Relaxed surfaces of MgPd2Si (Cmcm)

Miller indices refer to the conventional cell with roughly a = 3.2 Å, b = 10.7 Å, c = 7.2 Å. A slab's termination, or an adsorbate's site, needn't be the most stable one. Unless it was free, the lattice is the bulk crystal's, which may come from another functional.

A (130) slab (6 Mg, 12 Pd and 6 Si atoms), relaxed in RPBE:
24
Lattice="7.2355 0 0 0 7.3048 0 0 0 20.4994" pbc="T T F"
Si 5.427 5.544 7.336
Mg 5.427 2.578 7.64
Pd 3.951 0.126 7.721
Pd 6.902 0.126 7.721
Mg 1.809 2.159 7.989
Pd 0.259 4.573 8.122
Pd 3.359 4.573 8.122
Si 1.809 6.469 8.357
Si 5.427 0.326 9.632
Pd 3.932 2.248 10.022
Pd 6.921 2.248 10.022
Mg 5.427 4.66 10.091
Mg 1.809 4.247 10.408
Pd 0.314 6.659 10.477
Pd 3.303 6.659 10.477
Si 1.809 1.276 10.867
Si 5.427 2.438 12.142
Pd 3.877 4.334 12.377
Pd 6.977 4.334 12.377
Mg 5.427 6.748 12.51
Pd 0.334 1.476 12.778
Pd 3.284 1.476 12.778
Mg 1.809 6.329 12.859
Si 1.809 3.363 13.164

A (130) slab with H added as an adsorbate (1 H, 6 Mg, 12 Pd and 6 Si atoms), relaxed in RPBE with the first 12 atoms held:
25
Lattice="7.2355 0 0 0 7.3048 0 0 0 20.4994" pbc="T T F"
Si 5.427 5.544 6.086
Mg 5.427 2.578 6.39
Pd 3.951 0.126 6.471
Pd 6.902 0.126 6.471
Mg 1.809 2.159 6.739
Pd 0.259 4.573 6.872
Pd 3.359 4.573 6.872
Si 1.809 6.469 7.107
Si 5.427 0.326 8.382
Pd 3.932 2.248 8.772
Pd 6.921 2.248 8.772
Mg 5.427 4.66 8.841
Mg 1.809 4.241 9.168
Pd 0.303 6.645 9.224
Pd 3.314 6.645 9.224
Si 1.809 1.246 9.577
Si 5.427 2.308 10.864
Pd 3.946 4.278 11.208
Pd 6.908 4.278 11.208
Mg 5.427 6.747 11.267
Pd 0.354 1.417 11.491
Pd 3.263 1.417 11.491
Mg 1.809 6.269 11.604
Si 1.809 3.347 11.888
H 5.427 4.853 12.105

A (130) slab with H added as an adsorbate (1 H, 6 Mg, 12 Pd and 6 Si atoms), relaxed in RPBE with the first 12 atoms held:
25
Lattice="7.2355 0 0 0 7.3048 0 0 0 20.4994" pbc="T T F"
Si 5.427 5.544 6.086
Mg 5.427 2.578 6.39
Pd 3.951 0.126 6.471
Pd 6.902 0.126 6.471
Mg 1.809 2.159 6.739
Pd 0.259 4.573 6.872
Pd 3.359 4.573 6.872
Si 1.809 6.469 7.107
Si 5.427 0.326 8.382
Pd 3.932 2.248 8.772
Pd 6.921 2.248 8.772
Mg 5.427 4.66 8.841
Pd 0.31 6.678 9.234
Pd 3.307 6.678 9.234
Mg 1.809 4.232 9.254
Si 1.809 1.288 9.609
Si 5.427 2.511 10.884
Pd 3.878 4.397 11.165
Pd 6.975 4.397 11.165
Mg 5.427 6.809 11.254
Pd 0.356 1.552 11.508
Pd 3.262 1.552 11.508
Mg 1.809 6.391 11.626
Si 1.809 3.44 12.202
H 1.809 3.722 13.698

A (130) slab with H added as an adsorbate (1 H, 6 Mg, 12 Pd and 6 Si atoms), relaxed in RPBE with the first 12 atoms held:
25
Lattice="7.2355 0 0 0 7.3048 0 0 0 20.4994" pbc="T T F"
Si 5.427 5.544 6.086
Mg 5.427 2.578 6.39
Pd 3.951 0.126 6.471
Pd 6.902 0.126 6.471
Mg 1.809 2.159 6.739
Pd 0.259 4.573 6.872
Pd 3.359 4.573 6.872
Si 1.809 6.469 7.107
Si 5.427 0.326 8.382
Pd 3.932 2.248 8.772
Pd 6.921 2.248 8.772
Mg 5.427 4.66 8.841
Mg 1.774 4.264 9.144
Pd 3.294 6.639 9.158
Pd 0.29 6.703 9.3
Si 1.845 1.284 9.629
Si 5.454 2.508 10.87
Pd 3.843 4.314 11.037
Pd 6.966 4.406 11.161
Mg 5.317 6.764 11.293
Pd 0.353 1.544 11.51
Mg 1.927 6.385 11.629
Pd 3.335 1.536 11.655
Si 1.802 3.446 11.906
H 3.629 0.1 12.552

A (130) slab with S added as an adsorbate (6 Mg, 12 Pd, 1 S and 6 Si atoms), relaxed in RPBE with the first 12 atoms held:
25
Lattice="7.2355 0 0 0 7.3048 0 0 0 20.4994" pbc="T T F"
Si 5.427 5.544 6.086
Mg 5.427 2.578 6.39
Pd 3.951 0.126 6.471
Pd 6.902 0.126 6.471
Mg 1.809 2.159 6.739
Pd 0.259 4.573 6.872
Pd 3.359 4.573 6.872
Si 1.809 6.469 7.107
Si 5.427 0.326 8.382
Pd 3.932 2.248 8.772
Pd 6.921 2.248 8.772
Mg 5.427 4.66 8.841
Mg 1.809 4.269 9.238
Pd 0.306 6.691 9.285
Pd 3.312 6.691 9.285
Si 1.809 1.279 9.597
Si 5.427 2.49 10.853
Pd 3.892 4.374 11.109
Pd 6.961 4.374 11.109
Mg 5.427 6.791 11.241
Pd 0.348 1.532 11.493
Pd 3.27 1.532 11.493
Mg 1.809 6.408 11.847
Si 1.809 3.422 12.073
S 1.809 4.746 13.718

A (130) slab with S added as an adsorbate (6 Mg, 12 Pd, 1 S and 6 Si atoms), relaxed in RPBE with the first 12 atoms held:
25
Lattice="7.2355 0 0 0 7.3048 0 0 0 20.4994" pbc="T T F"
Si 5.427 5.544 6.086
Mg 5.427 2.578 6.39
Pd 3.951 0.126 6.471
Pd 6.902 0.126 6.471
Mg 1.809 2.159 6.739
Pd 0.259 4.573 6.872
Pd 3.359 4.573 6.872
Si 1.809 6.469 7.107
Si 5.427 0.326 8.382
Pd 3.932 2.248 8.772
Pd 6.921 2.248 8.772
Mg 5.427 4.66 8.841
Mg 1.835 4.251 9.231
Pd 0.316 6.681 9.289
Pd 3.315 6.674 9.251
Si 1.814 1.272 9.589
Si 5.437 2.472 10.845
Pd 7.001 4.352 11.1
Pd 3.941 4.361 11.167
Mg 5.431 6.771 11.248
Pd 0.344 1.51 11.511
Pd 3.264 1.515 11.474
Mg 1.809 6.397 11.797
Si 1.809 3.402 12.064
S 2.504 4.755 13.557
